Relaxed structures from a DFT study of these cases:
- MoCl5 adsorbed on a full inhibitor layer of acetylacetone (enol) (bound by Hacac + OH* → C5H7O2* + H2O; 3.1 per nm²) on amorphous Ta2O5 with 4.7 OH per nm²
- the reaction MoCl5 → MoCl4* + Cl* at a full inhibitor layer of acetylacetone (enol) (bound by Hacac + OH* → C5H7O2* + H2O; 3.1 per nm²) on amorphous Ta2O5 with 4.7 OH per nm²
- the reaction O-H* + MoCl5 → O-MoCl4* + HCl at a full inhibitor layer of acetylacetone (enol) (bound by Hacac + OH* → C5H7O2* + H2O; 3.1 per nm²) on amorphous Ta2O5 with 4.7 OH per nm²
- the reaction [C5H7O2]* + MoCl5 → Cl* + [C5H7O2]MoCl4* at a full inhibitor layer of acetylacetone (enol) (bound by Hacac + OH* → C5H7O2* + H2O; 3.1 per nm²) on amorphous Ta2O5 with 4.7 OH per nm²
- MoCl5 adsorbed on a full inhibitor layer of acetylacetone (enol) (bound by Hacac + OH* → C5H7O2* + H2O; 3.1 per nm²), less one molecule per cell, on amorphous Ta2O5 with 4.7 OH per nm²
- the reaction MoCl5 → MoCl4* + Cl* at a full inhibitor layer of acetylacetone (enol) (bound by Hacac + OH* → C5H7O2* + H2O; 3.1 per nm²), less one molecule per cell, on amorphous Ta2O5 with 4.7 OH per nm²
- the reaction O-H* + MoCl5 → O-MoCl4* + HCl at a full inhibitor layer of acetylacetone (enol) (bound by Hacac + OH* → C5H7O2* + H2O; 3.1 per nm²), less one molecule per cell, on amorphous Ta2O5 with 4.7 OH per nm²
- the reaction [C5H7O2]* + MoCl5 → Cl* + [C5H7O2]MoCl4* at a full inhibitor layer of acetylacetone (enol) (bound by Hacac + OH* → C5H7O2* + H2O; 3.1 per nm²), less one molecule per cell, on amorphous Ta2O5 with 4.7 OH per nm²

They can include metastable forms and reference structures, such as a clean host or a free molecule. Learned potentials proposed many of the starting structures, and made any amorphous part.

A slab (C20Cl5H36MoO70Ta24, net moment 1 μB), relaxed in r2SCAN+rVV10 with the first 49 atoms held:
156
Lattice="11.1278 0 0 -0.443 11.4116 0 0 0 30" pbc="T T F"
H 3.724 9.519 6
H 2.882 7.387 6.176
O 2.842 9.295 6.318
O 2.924 6.495 6.567
H 0.595 9.244 6.573
H 1.854 0.684 7.546
O 0.745 9.534 7.479
H 6.773 5.905 7.679
O 9.882 7.999 7.74
O 7.698 6.181 7.752
O 4.599 10.291 7.785
O 2.536 0.328 8.125
O 4.84 5.154 8.054
Ta 2.679 9.712 8.248
Ta 3.183 6.081 8.387
O 7.596 0.341 8.471
O 9.711 10.951 8.577
H 5.228 4.593 8.747
O 1.61 5.16 8.701
O 10.525 2.332 8.774
O 10.202 5.142 8.752
Ta 9.133 6.652 8.841
O 3.209 7.957 8.753
Ta 5.841 0.005 9.033
O 1.934 2.64 8.963
Ta 10.502 9.309 9.037
O 4.866 1.625 9.154
Ta 9.224 1.087 9.33
Ta 0.371 3.85 9.551
O 7.918 2.576 9.663
O 1.227 9.525 9.707
Ta 3.028 1.444 9.814
O 8.508 8.423 9.819
O 3.427 10.754 9.916
O -0.254 7.551 10.129
O 3.652 5.793 10.381
O 8.093 5.995 10.474
O 5.946 4.169 10.618
O 5.814 10.594 10.649
Ta 7.89 4.029 10.814
O 9.86 3.814 10.904
O 9.649 0.663 11.041
O 5.704 8.032 10.97
O 10.435 9.963 11.014
O 1.763 1.004 11.234
O 3.557 2.826 11.165
O 1.224 3.877 11.188
Ta 7.494 7.897 11.373
O 2.809 8.551 11.393
Ta 4.341 4.616 11.551
Ta 0.813 8.444 11.565
Ta 4.319 9.607 11.64
Ta 0.241 0.011 12.203
O -0.061 2.028 12.538
O 7.751 9.416 12.455
O 7.985 3.505 12.565
O 1.376 6.8 12.569
Ta 1.955 2.708 12.7
O 1.005 9.984 12.7
O 3.726 11.1 12.677
O 10.321 8.049 12.797
O 5.381 5.54 12.874
Ta 10.017 3.574 12.986
O 2.94 4.597 12.974
O 9.924 5.427 12.99
O 7.711 6.85 13.039
O 4.798 8.837 13.358
O 3.626 2.265 13.584
O 1.615 0.873 13.701
O 9.763 11.066 13.697
O 0.76 3.934 13.779
Ta 1.779 5.793 14.075
Ta 9.671 6.96 14.138
Ta 8.25 10.124 14.149
Ta 3.426 0.49 14.308
Ta 6.53 5.875 14.33
O 6.857 11.363 14.252
O 9.316 3.129 14.705
O 2.979 7.079 14.799
O 0.165 6.475 15.008
O 8.732 8.472 14.982
O 3.068 10.044 15.021
O 6.41 4.121 15.07
Ta 4.206 8.548 15.137
O 8.346 5.694 15.224
O 5.043 0.828 15.432
O 5.609 7.019 15.393
O 2.41 4.436 15.674
H 0.15 0.107 15.922
O 5.831 9.596 15.864
O 2.55 1.344 16.012
Ta 8.057 3.752 15.982
Ta 6.678 0.323 16.094
O 8.261 10.831 16.183
O 7.538 2 16.465
H 1.204 7.935 16.49
H 6.343 9.134 16.58
H 1.242 9.673 16.637
H 10.382 1.391 16.683
C 2.942 4.307 16.819
C 10.767 0.38 16.85
C 3.002 1.757 17.137
C 9.204 10.855 17.127
O 9.613 4.154 17.211
H 4.323 5.869 17.215
O 3.689 8.549 17.159
C 1.306 8.745 17.215
H 2.643 6.349 17.293
C 3.194 3.092 17.49
C 3.33 5.552 17.549
O 7.065 4.567 17.641
H 0.358 0.394 17.667
H 0.487 5.858 17.659
H 3.307 11.256 17.665
H 0.484 8.717 17.928
C 2.641 8.714 17.891
O 7.271 8.66 17.914
O 5.9 11.319 17.893
C 3.297 0.703 18.157
C 9.812 4.964 18.201
C 9.127 10.122 18.267
H 5.582 10.55 18.417
H 3.614 3.224 18.479
H 0.687 4.329 18.493
C 0.109 5.255 18.491
H 2.359 0.368 18.611
H 3.354 5.414 18.629
C 7.434 5.24 18.661
C 8.096 9.182 18.666
C 8.779 5.522 18.933
H 3.95 1.054 18.954
H 9.909 10.295 18.996
H 5.952 6.657 19.135
C 2.704 8.89 19.266
H 0.247 5.789 19.429
H 5.546 4.991 19.585
C 6.35 5.726 19.558
O 4.996 9.428 19.578
Cl 9.343 1.754 19.732
H 9.02 6.13 19.79
H 1.763 8.873 19.802
C 3.874 9.178 20.042
C 8.103 8.862 20.139
H 7.323 8.148 20.382
H 9.085 8.498 20.451
H 6.716 5.927 20.563
H 7.925 9.785 20.697
Cl 1.736 2.833 20.859
Cl 0.177 11.255 20.958
Mo 10.837 1.977 21.355
C 3.675 9.203 21.54
H 2.933 9.967 21.791
Cl 10.107 4.121 21.881
H 3.28 8.249 21.897
H 4.615 9.427 22.039
Cl 10.361 1.323 23.446

A slab (C20Cl5H36MoO70Ta24, net moment 1 μB), relaxed in r2SCAN+rVV10 with the first 49 atoms held:
156
Lattice="11.1278 0 0 -0.443 11.4116 0 0 0 30" pbc="T T F"
H 3.724 9.519 6
H 2.882 7.387 6.176
O 2.842 9.295 6.318
O 2.924 6.495 6.567
H 0.595 9.244 6.573
H 1.854 0.684 7.546
O 0.745 9.534 7.479
H 6.773 5.905 7.679
O 9.882 7.999 7.74
O 7.698 6.181 7.752
O 4.599 10.291 7.785
O 2.536 0.328 8.125
O 4.84 5.154 8.054
Ta 2.679 9.712 8.248
Ta 3.183 6.081 8.387
O 7.596 0.341 8.471
O 9.711 10.951 8.577
H 5.228 4.593 8.747
O 1.61 5.16 8.701
O 10.525 2.332 8.774
O 10.202 5.142 8.752
Ta 9.133 6.652 8.841
O 3.209 7.957 8.753
Ta 5.841 0.005 9.033
O 1.934 2.64 8.963
Ta 10.502 9.309 9.037
O 4.866 1.625 9.154
Ta 9.224 1.087 9.33
Ta 0.371 3.85 9.551
O 7.918 2.576 9.663
O 1.227 9.525 9.707
Ta 3.028 1.444 9.814
O 8.508 8.423 9.819
O 3.427 10.754 9.916
O -0.254 7.551 10.129
O 3.652 5.793 10.381
O 8.093 5.995 10.474
O 5.946 4.169 10.618
O 5.814 10.594 10.649
Ta 7.89 4.029 10.814
O 9.86 3.814 10.904
O 9.649 0.663 11.041
O 5.704 8.032 10.97
O 10.435 9.963 11.014
O 1.763 1.004 11.234
O 3.557 2.826 11.165
O 1.224 3.877 11.188
Ta 7.494 7.897 11.373
O 2.809 8.551 11.393
Ta 4.343 4.619 11.551
Ta 0.816 8.439 11.559
Ta 4.324 9.604 11.663
Ta 0.241 0.006 12.201
O -0.064 2.023 12.539
O 1.354 6.781 12.533
O 7.734 9.427 12.462
O 7.985 3.491 12.562
Ta 1.958 2.703 12.693
O 0.991 9.974 12.71
O 3.721 11.115 12.678
O 10.306 8.045 12.777
O 5.371 5.568 12.864
Ta 10.012 3.567 12.989
O 2.942 4.583 12.97
O 9.922 5.422 12.981
O 7.711 6.85 13.032
O 4.816 8.873 13.379
O 3.627 2.252 13.588
O 1.608 0.855 13.689
O 9.74 11.082 13.695
O 0.754 3.927 13.765
Ta 1.775 5.788 14.05
Ta 9.674 6.955 14.121
Ta 8.241 10.131 14.151
Ta 3.403 0.478 14.31
Ta 6.522 5.889 14.323
O 6.783 11.338 14.315
O 9.309 3.152 14.721
O 3.003 7.059 14.711
O 6.392 4.125 15.026
O 0.167 6.488 14.988
O 8.728 8.488 14.956
O 3.064 10.049 15.011
O 8.349 5.687 15.2
Ta 4.184 8.53 15.174
O 5.634 7.066 15.38
O 5.006 0.789 15.547
O 2.364 4.443 15.652
H 0.161 0.355 15.958
O 2.512 1.349 15.967
Ta 8.023 3.773 15.98
Ta 6.653 0.298 16.127
O 5.746 9.635 16.067
O 8.247 10.849 16.173
O 7.447 2.003 16.447
H 10.134 1.542 16.509
H 0.989 7.909 16.608
H 6.356 9.123 16.666
H 1.148 9.644 16.676
C 10.647 0.627 16.802
C 2.596 4.294 16.891
O 3.527 8.405 17.033
C 9.231 10.953 17.077
C 2.693 1.742 17.166
O 9.5 3.994 17.344
C 1.195 8.737 17.289
H 3.671 6.053 17.368
O 7.015 4.782 17.49
H 1.934 6.211 17.496
C 2.709 3.073 17.582
H 0.141 0.822 17.672
C 2.766 5.537 17.7
O 7.564 8.546 17.748
C 2.559 8.62 17.88
H 3.819 0.146 17.982
H 0.428 8.783 18.056
C 9.332 10.112 18.13
H 1.646 11.341 18.097
C 2.882 0.673 18.188
O 6.011 11.294 18.175
C 8.552 8.921 18.385
H 5.691 10.38 18.39
H 2.876 3.191 18.643
C 9.577 4.342 18.591
C 7.276 5.13 18.693
H 2.833 5.35 18.77
H 10.129 10.325 18.83
H 0.258 3.266 18.871
H 0.422 5.013 18.909
Cl 5.585 2.583 19.089
H 6.227 6.907 19.052
H 9.7 7.265 19.053
H 2.921 1.052 19.205
C 10.912 4.181 19.224
H 5.242 5.45 19.179
C 2.785 8.68 19.225
O 5.133 8.895 19.177
Cl 8.8 1.571 19.336
C 8.514 4.874 19.291
C 6.218 5.87 19.415
C 9.089 8.055 19.499
C 4.102 8.626 19.806
H 1.928 8.719 19.886
H 8.266 7.583 20.03
Mo 6.739 0.878 20.102
H 9.703 8.619 20.199
H 10.843 4.183 20.31
H 8.655 5.129 20.33
H 6.383 5.868 20.491
Cl 4.717 0.083 20.948
Cl 7.298 10.368 20.864
C 4.199 8.176 21.241
H 4.114 7.085 21.277
H 5.156 8.474 21.664
H 3.382 8.583 21.838
Cl 7.062 2.079 22.026

A slab (C20H36O70Ta24), relaxed in r2SCAN+rVV10 with the first 49 atoms held:
150
Lattice="11.1278 0 0 -0.443 11.4116 0 0 0 30" pbc="T T F"
H 3.724 9.519 6
H 2.882 7.387 6.176
O 2.842 9.295 6.318
O 2.924 6.495 6.567
H 0.595 9.244 6.573
H 1.854 0.684 7.546
O 0.745 9.534 7.479
H 6.773 5.905 7.679
O 9.882 7.999 7.74
O 7.698 6.181 7.752
O 4.599 10.291 7.785
O 2.536 0.328 8.125
O 4.84 5.154 8.054
Ta 2.679 9.712 8.248
Ta 3.183 6.081 8.387
O 7.596 0.341 8.471
O 9.711 10.951 8.577
H 5.228 4.593 8.747
O 1.61 5.16 8.701
O 10.525 2.332 8.774
O 10.202 5.142 8.752
Ta 9.133 6.652 8.841
O 3.209 7.957 8.753
Ta 5.841 0.005 9.033
O 1.934 2.64 8.963
Ta 10.502 9.309 9.037
O 4.866 1.625 9.154
Ta 9.224 1.087 9.33
Ta 0.371 3.85 9.551
O 7.918 2.576 9.663
O 1.227 9.525 9.707
Ta 3.028 1.444 9.814
O 8.508 8.423 9.819
O 3.427 10.754 9.916
O -0.254 7.551 10.129
O 3.652 5.793 10.381
O 8.093 5.995 10.474
O 5.946 4.169 10.618
O 5.814 10.594 10.649
Ta 7.89 4.029 10.814
O 9.86 3.814 10.904
O 9.649 0.663 11.041
O 5.704 8.032 10.97
O 10.435 9.963 11.014
O 1.763 1.004 11.234
O 3.557 2.826 11.165
O 1.224 3.877 11.188
Ta 7.494 7.897 11.373
O 2.809 8.551 11.393
Ta 4.34 4.614 11.55
Ta 0.815 8.447 11.563
Ta 4.323 9.602 11.642
Ta 0.238 0.01 12.206
O -0.063 2.028 12.54
O 7.744 9.412 12.463
O 7.986 3.512 12.567
O 1.379 6.798 12.565
Ta 1.954 2.705 12.701
O 1.006 9.985 12.7
O 3.724 11.099 12.674
O 10.327 8.047 12.794
O 5.384 5.54 12.87
Ta 10.019 3.578 12.984
O 2.942 4.595 12.975
O 9.931 5.429 12.993
O 7.72 6.848 13.038
O 4.802 8.836 13.354
O 3.622 2.259 13.585
O 1.611 0.87 13.701
O 9.753 11.052 13.691
O 0.762 3.935 13.779
Ta 1.783 5.797 14.07
Ta 9.676 6.967 14.14
Ta 8.233 10.129 14.159
O 6.864 11.401 14.24
Ta 3.424 0.479 14.303
Ta 6.538 5.868 14.323
O 9.312 3.126 14.704
O 2.992 7.076 14.791
O 0.173 6.479 15.01
O 8.74 8.474 14.984
O 3.084 10.037 15.02
O 6.413 4.113 15.063
Ta 4.223 8.541 15.145
O 8.353 5.687 15.222
O 5.04 0.83 15.421
O 5.62 7.006 15.391
O 2.414 4.418 15.672
O 5.913 9.582 15.8
H 0.181 0.224 15.937
O 2.548 1.326 16.012
Ta 8.056 3.748 15.98
Ta 6.675 0.327 16.083
O 8.278 10.869 16.176
H 10.292 1.52 16.494
O 7.52 2.008 16.482
H 1.249 7.936 16.549
H 6.409 9.136 16.533
H 1.288 9.672 16.714
C 10.725 0.564 16.797
C 2.943 4.29 16.816
C 2.963 1.74 17.148
O 3.749 8.552 17.139
C 9.215 10.994 17.119
O 9.613 4.135 17.223
H 4.357 5.826 17.183
H 2.69 6.345 17.272
C 1.371 8.738 17.28
C 3.159 3.074 17.504
C 3.361 5.535 17.53
H 0.268 0.718 17.638
O 7.067 4.615 17.626
H 0.539 5.746 17.596
H 3.386 11.306 17.731
C 2.723 8.701 17.923
O 7.419 8.721 17.91
O 5.851 11.269 17.856
H 0.566 8.698 18.012
C 3.217 0.679 18.174
C 9.822 4.972 18.185
C 9.171 10.301 18.282
H 5.589 10.48 18.39
H 2.265 0.216 18.452
H 3.561 3.206 18.5
C 0.126 5.242 18.474
H 0.672 4.302 18.578
C 7.447 5.32 18.618
H 3.393 5.409 18.611
C 8.218 9.278 18.661
C 8.798 5.577 18.891
H 6.031 6.82 19.035
H 9.923 10.555 19.021
H 3.708 1.053 19.07
C 2.836 8.816 19.29
H 0.268 5.868 19.353
H 5.53 5.183 19.505
C 6.369 5.876 19.481
O 5.137 9.34 19.575
H 9.046 6.226 19.717
H 1.911 8.783 19.854
C 4.04 9.007 20.044
C 8.272 8.911 20.128
H 7.544 8.14 20.355
H 9.28 8.594 20.41
H 6.722 6.082 20.49
H 8.038 9.8 20.719
C 3.922 8.808 21.543
H 3.616 7.783 21.769
H 4.875 9.022 22.02
H 3.153 9.465 21.955

A slab (C20H36O70Ta24), relaxed in r2SCAN+rVV10 with the first 49 atoms held:
150
Lattice="11.1278 0 0 -0.443 11.4116 0 0 0 30" pbc="T T F"
H 3.724 9.519 6
H 2.882 7.387 6.176
O 2.842 9.295 6.318
O 2.924 6.495 6.567
H 0.595 9.244 6.573
H 1.854 0.684 7.546
O 0.745 9.534 7.479
H 6.773 5.905 7.679
O 9.882 7.999 7.74
O 7.698 6.181 7.752
O 4.599 10.291 7.785
O 2.536 0.328 8.125
O 4.84 5.154 8.054
Ta 2.679 9.712 8.248
Ta 3.183 6.081 8.387
O 7.596 0.341 8.471
O 9.711 10.951 8.577
H 5.228 4.593 8.747
O 1.61 5.16 8.701
O 10.525 2.332 8.774
O 10.202 5.142 8.752
Ta 9.133 6.652 8.841
O 3.209 7.957 8.753
Ta 5.841 0.005 9.033
O 1.934 2.64 8.963
Ta 10.502 9.309 9.037
O 4.866 1.625 9.154
Ta 9.224 1.087 9.33
Ta 0.371 3.85 9.551
O 7.918 2.576 9.663
O 1.227 9.525 9.707
Ta 3.028 1.444 9.814
O 8.508 8.423 9.819
O 3.427 10.754 9.916
O -0.254 7.551 10.129
O 3.652 5.793 10.381
O 8.093 5.995 10.474
O 5.946 4.169 10.618
O 5.814 10.594 10.649
Ta 7.89 4.029 10.814
O 9.86 3.814 10.904
O 9.649 0.663 11.041
O 5.704 8.032 10.97
O 10.435 9.963 11.014
O 1.763 1.004 11.234
O 3.557 2.826 11.165
O 1.224 3.877 11.188
Ta 7.494 7.897 11.373
O 2.809 8.551 11.393
Ta 4.34 4.614 11.55
Ta 0.815 8.447 11.563
Ta 4.323 9.602 11.64
Ta 0.237 0.009 12.207
O -0.063 2.027 12.541
O 7.742 9.411 12.465
O 7.986 3.513 12.568
O 1.379 6.798 12.564
Ta 1.955 2.704 12.7
O 1.006 9.985 12.7
O 3.725 11.099 12.674
O 10.327 8.046 12.794
O 5.384 5.54 12.87
Ta 10.018 3.577 12.984
O 2.942 4.595 12.975
O 9.932 5.428 12.994
O 7.72 6.847 13.038
O 4.803 8.836 13.352
O 3.622 2.258 13.584
O 1.611 0.868 13.701
O 9.753 11.05 13.692
O 0.762 3.934 13.779
Ta 1.783 5.797 14.069
Ta 9.677 6.967 14.14
Ta 8.232 10.129 14.161
O 6.867 11.406 14.24
Ta 3.425 0.478 14.302
Ta 6.539 5.868 14.322
O 9.312 3.124 14.705
O 2.993 7.077 14.791
O 0.174 6.48 15.01
O 8.741 8.474 14.984
O 3.084 10.037 15.019
O 6.414 4.112 15.061
Ta 4.224 8.541 15.142
O 8.353 5.687 15.223
O 5.039 0.827 15.423
O 5.621 7.006 15.391
O 2.415 4.422 15.672
O 5.919 9.581 15.792
H 0.18 0.225 15.934
O 2.549 1.332 16.01
Ta 8.055 3.747 15.979
Ta 6.676 0.327 16.083
O 8.28 10.87 16.176
H 10.295 1.519 16.505
O 7.518 2.009 16.486
H 1.255 7.945 16.544
H 6.413 9.134 16.525
H 1.291 9.679 16.72
C 10.728 0.561 16.8
C 2.94 4.294 16.817
C 2.967 1.745 17.146
O 3.756 8.555 17.139
C 9.217 10.991 17.119
O 9.611 4.135 17.224
H 4.352 5.832 17.184
H 2.685 6.35 17.273
C 1.377 8.742 17.28
C 3.158 3.079 17.504
C 3.357 5.54 17.532
H 0.275 0.708 17.64
O 7.065 4.616 17.625
H 0.535 5.751 17.594
H 3.392 11.308 17.719
C 2.729 8.704 17.922
O 7.417 8.718 17.907
O 5.856 11.263 17.855
H 0.572 8.696 18.012
C 3.229 0.682 18.168
C 9.819 4.974 18.184
C 9.172 10.296 18.281
H 5.595 10.473 18.388
H 2.279 0.223 18.455
H 3.559 3.211 18.501
C 0.122 5.246 18.473
H 0.67 4.306 18.576
C 7.444 5.322 18.615
H 3.389 5.413 18.612
C 8.215 9.275 18.66
C 8.795 5.58 18.888
H 6.026 6.822 19.031
H 9.923 10.548 19.021
H 3.731 1.055 19.059
C 2.842 8.819 19.29
H 0.264 5.872 19.352
H 5.527 5.185 19.502
C 6.366 5.878 19.478
O 5.144 9.336 19.576
H 9.043 6.232 19.712
H 1.917 8.785 19.854
C 4.046 9.005 20.044
C 8.262 8.911 20.128
H 7.538 8.137 20.353
H 9.271 8.602 20.417
H 6.718 6.085 20.487
H 8.018 9.8 20.715
C 3.928 8.804 21.542
H 3.605 7.785 21.768
H 4.886 9.001 22.018
H 3.172 9.475 21.957

A slab (C20Cl5H36MoO70Ta24, net moment 1 μB), relaxed in r2SCAN+rVV10 with the first 49 atoms held:
156
Lattice="11.1278 0 0 -0.443 11.4116 0 0 0 30" pbc="T T F"
H 3.724 9.519 6
H 2.882 7.387 6.176
O 2.842 9.295 6.318
O 2.924 6.495 6.567
H 0.595 9.244 6.573
H 1.854 0.684 7.546
O 0.745 9.534 7.479
H 6.773 5.905 7.679
O 9.882 7.999 7.74
O 7.698 6.181 7.752
O 4.599 10.291 7.785
O 2.536 0.328 8.125
O 4.84 5.154 8.054
Ta 2.679 9.712 8.248
Ta 3.183 6.081 8.387
O 7.596 0.341 8.471
O 9.711 10.951 8.577
H 5.228 4.593 8.747
O 1.61 5.16 8.701
O 10.525 2.332 8.774
O 10.202 5.142 8.752
Ta 9.133 6.652 8.841
O 3.209 7.957 8.753
Ta 5.841 0.005 9.033
O 1.934 2.64 8.963
Ta 10.502 9.309 9.037
O 4.866 1.625 9.154
Ta 9.224 1.087 9.33
Ta 0.371 3.85 9.551
O 7.918 2.576 9.663
O 1.227 9.525 9.707
Ta 3.028 1.444 9.814
O 8.508 8.423 9.819
O 3.427 10.754 9.916
O -0.254 7.551 10.129
O 3.652 5.793 10.381
O 8.093 5.995 10.474
O 5.946 4.169 10.618
O 5.814 10.594 10.649
Ta 7.89 4.029 10.814
O 9.86 3.814 10.904
O 9.649 0.663 11.041
O 5.704 8.032 10.97
O 10.435 9.963 11.014
O 1.763 1.004 11.234
O 3.557 2.826 11.165
O 1.224 3.877 11.188
Ta 7.494 7.897 11.373
O 2.809 8.551 11.393
Ta 4.343 4.619 11.553
Ta 0.815 8.445 11.565
Ta 4.316 9.607 11.648
Ta 0.238 0.018 12.193
O 7.767 9.42 12.436
O -0.072 2.036 12.524
O 7.985 3.502 12.569
O 1.378 6.799 12.568
Ta 1.947 2.712 12.695
O 1.008 9.992 12.693
O 3.695 11.09 12.688
O 10.331 8.061 12.796
O 5.377 5.559 12.873
Ta 10.015 3.577 12.997
O 2.947 4.591 12.978
O 9.924 5.437 12.966
O 7.72 6.85 13.035
O 4.788 8.859 13.378
O 3.6 2.241 13.592
O 1.573 0.877 13.697
O 9.777 11.085 13.709
O 0.761 3.939 13.77
Ta 1.783 5.791 14.076
Ta 9.689 6.95 14.12
Ta 8.277 10.118 14.13
O 6.809 11.306 14.187
Ta 3.359 0.466 14.308
Ta 6.517 5.912 14.332
O 9.359 3.205 14.731
O 2.981 7.062 14.802
O 8.73 8.465 14.943
O 0.169 6.478 15.006
O 6.369 4.197 15.118
O 3.015 10.032 15.055
O 8.348 5.706 15.249
Ta 4.18 8.557 15.156
O 4.991 0.83 15.432
O 5.617 7.091 15.368
O 2.387 4.408 15.672
Ta 6.648 0.324 15.979
O 2.503 1.298 16.013
Ta 8.045 3.802 15.992
O 5.669 9.69 16
H 11.042 0.463 16.142
O 8.182 10.771 16.134
O 7.539 1.984 16.182
H 1.175 8.091 16.57
H 6.298 9.176 16.635
C 2.732 4.269 16.883
C 10.509 0.416 17.098
H 1.159 9.77 17.078
C 9.115 10.689 17.106
H 9.953 1.352 17.19
C 2.859 1.715 17.171
O 3.652 8.396 17.171
O 9.535 3.996 17.358
H 3.825 6.009 17.401
C 1.314 8.744 17.432
H 2.079 6.194 17.469
O 7.235 8.346 17.451
C 2.972 3.049 17.553
O 6.974 4.144 17.734
C 2.897 5.512 17.698
H 3.231 11.257 17.76
H 0.088 0.343 17.92
H 9.661 6.792 17.953
C 8.354 8.455 17.96
C 2.699 8.628 17.979
C 9.187 9.641 17.95
C 3.103 0.659 18.204
H 0.573 8.532 18.199
Cl 6.515 0.177 18.345
H 2.144 0.25 18.536
H 3.254 3.179 18.589
C 9.621 3.834 18.644
C 8.942 7.253 18.642
H 0.494 3.141 18.657
H 9.979 9.671 18.686
H 2.931 5.318 18.768
H 8.156 6.531 18.853
C 7.217 3.87 18.966
H 0.301 4.847 19.014
H 3.633 1.034 19.077
C -0.13 3.857 19.196
O 5.211 8.606 19.34
C 2.896 8.831 19.357
C 8.509 3.677 19.453
H 5.497 2.872 19.614
H 9.476 7.527 19.554
H 5.369 4.633 19.67
H 6.027 8.878 19.823
C 6.036 3.791 19.865
C 4.125 8.936 19.986
H 2.019 9.048 19.953
H -0.115 3.64 20.261
Cl 10.105 0.689 20.493
H 8.649 3.461 20.502
O 7.499 9.452 20.556
H 6.318 3.751 20.914
Cl 10.5 9.185 21.447
C 4.262 9.442 21.373
H 4.824 10.384 21.359
Mo 8.454 10.399 21.564
H 3.296 9.609 21.841
H 4.852 8.747 21.978
Cl 7.358 0.688 22.101
Cl 8.253 9.65 23.721

A slab (C20H36O70Ta24), relaxed in r2SCAN+rVV10 with the first 49 atoms held:
150
Lattice="11.1278 0 0 -0.443 11.4116 0 0 0 30" pbc="T T F"
H 3.724 9.519 6
H 2.882 7.387 6.176
O 2.842 9.295 6.318
O 2.924 6.495 6.567
H 0.595 9.244 6.573
H 1.854 0.684 7.546
O 0.745 9.534 7.479
H 6.773 5.905 7.679
O 9.882 7.999 7.74
O 7.698 6.181 7.752
O 4.599 10.291 7.785
O 2.536 0.328 8.125
O 4.84 5.154 8.054
Ta 2.679 9.712 8.248
Ta 3.183 6.081 8.387
O 7.596 0.341 8.471
O 9.711 10.951 8.577
H 5.228 4.593 8.747
O 1.61 5.16 8.701
O 10.525 2.332 8.774
O 10.202 5.142 8.752
Ta 9.133 6.652 8.841
O 3.209 7.957 8.753
Ta 5.841 0.005 9.033
O 1.934 2.64 8.963
Ta 10.502 9.309 9.037
O 4.866 1.625 9.154
Ta 9.224 1.087 9.33
Ta 0.371 3.85 9.551
O 7.918 2.576 9.663
O 1.227 9.525 9.707
Ta 3.028 1.444 9.814
O 8.508 8.423 9.819
O 3.427 10.754 9.916
O -0.254 7.551 10.129
O 3.652 5.793 10.381
O 8.093 5.995 10.474
O 5.946 4.169 10.618
O 5.814 10.594 10.649
Ta 7.89 4.029 10.814
O 9.86 3.814 10.904
O 9.649 0.663 11.041
O 5.704 8.032 10.97
O 10.435 9.963 11.014
O 1.763 1.004 11.234
O 3.557 2.826 11.165
O 1.224 3.877 11.188
Ta 7.494 7.897 11.373
O 2.809 8.551 11.393
Ta 4.341 4.614 11.549
Ta 0.815 8.447 11.563
Ta 4.323 9.601 11.643
Ta 0.237 0.01 12.207
O -0.063 2.027 12.54
O 7.745 9.411 12.465
O 7.985 3.513 12.567
O 1.38 6.797 12.564
Ta 1.955 2.703 12.698
O 1.006 9.984 12.701
O 3.726 11.099 12.674
O 10.327 8.046 12.795
O 5.384 5.538 12.871
Ta 10.018 3.577 12.984
O 2.942 4.594 12.975
O 9.931 5.428 12.992
O 7.718 6.847 13.038
O 4.803 8.836 13.354
O 3.621 2.258 13.583
O 1.61 0.867 13.7
O 9.752 11.052 13.692
O 0.761 3.935 13.779
Ta 1.783 5.795 14.067
Ta 9.677 6.965 14.14
Ta 8.233 10.127 14.161
O 6.86 11.396 14.242
Ta 3.424 0.478 14.303
Ta 6.539 5.868 14.322
O 9.31 3.125 14.704
O 2.993 7.074 14.79
O 0.173 6.478 15.01
O 8.74 8.473 14.985
O 3.082 10.036 15.018
O 6.414 4.113 15.064
Ta 4.221 8.539 15.146
O 8.354 5.687 15.22
O 5.039 0.828 15.422
O 5.621 7.006 15.392
O 2.416 4.415 15.671
O 5.912 9.58 15.804
H 0.208 0.208 15.954
O 2.547 1.327 16.008
Ta 8.054 3.747 15.981
Ta 6.674 0.327 16.085
O 8.278 10.871 16.176
H 10.291 1.518 16.419
O 7.517 2.008 16.485
H 6.404 9.135 16.537
H 1.237 7.924 16.557
H 1.292 9.661 16.687
C 10.723 0.583 16.78
C 2.942 4.287 16.816
C 2.957 1.738 17.148
O 3.743 8.549 17.137
C 9.216 11.015 17.117
O 9.616 4.13 17.221
H 4.357 5.821 17.188
H 2.693 6.344 17.27
C 1.366 8.738 17.273
C 3.153 3.071 17.506
C 3.359 5.531 17.531
H 0.241 0.781 17.632
O 7.074 4.625 17.623
H 0.554 5.729 17.58
H 3.401 11.317 17.737
C 2.716 8.702 17.919
O 7.434 8.744 17.932
O 5.848 11.268 17.858
H 0.558 8.72 18.003
C 3.203 0.673 18.17
C 9.831 4.975 18.175
C 9.175 10.338 18.289
H 2.254 0.188 18.415
H 5.591 10.478 18.389
H 3.549 3.202 18.504
C 0.136 5.238 18.463
H 0.676 4.295 18.579
C 7.459 5.343 18.604
H 3.387 5.405 18.612
C 8.232 9.31 18.678
C 8.811 5.595 18.873
H 6.069 6.87 19.007
H 9.925 10.606 19.025
H 3.663 1.047 19.082
H 0.281 5.874 19.335
C 2.825 8.82 19.286
H 5.537 5.246 19.488
C 6.388 5.923 19.46
O 5.129 9.327 19.574
H 9.063 6.252 19.691
H 1.898 8.795 19.846
C 4.028 9.006 20.042
C 8.302 8.94 20.144
H 7.521 8.232 20.394
H 9.289 8.534 20.387
H 6.743 6.132 20.468
H 8.173 9.842 20.748
C 3.904 8.815 21.541
H 3.631 7.781 21.769
H 3.111 9.448 21.945
H 4.847 9.059 22.025
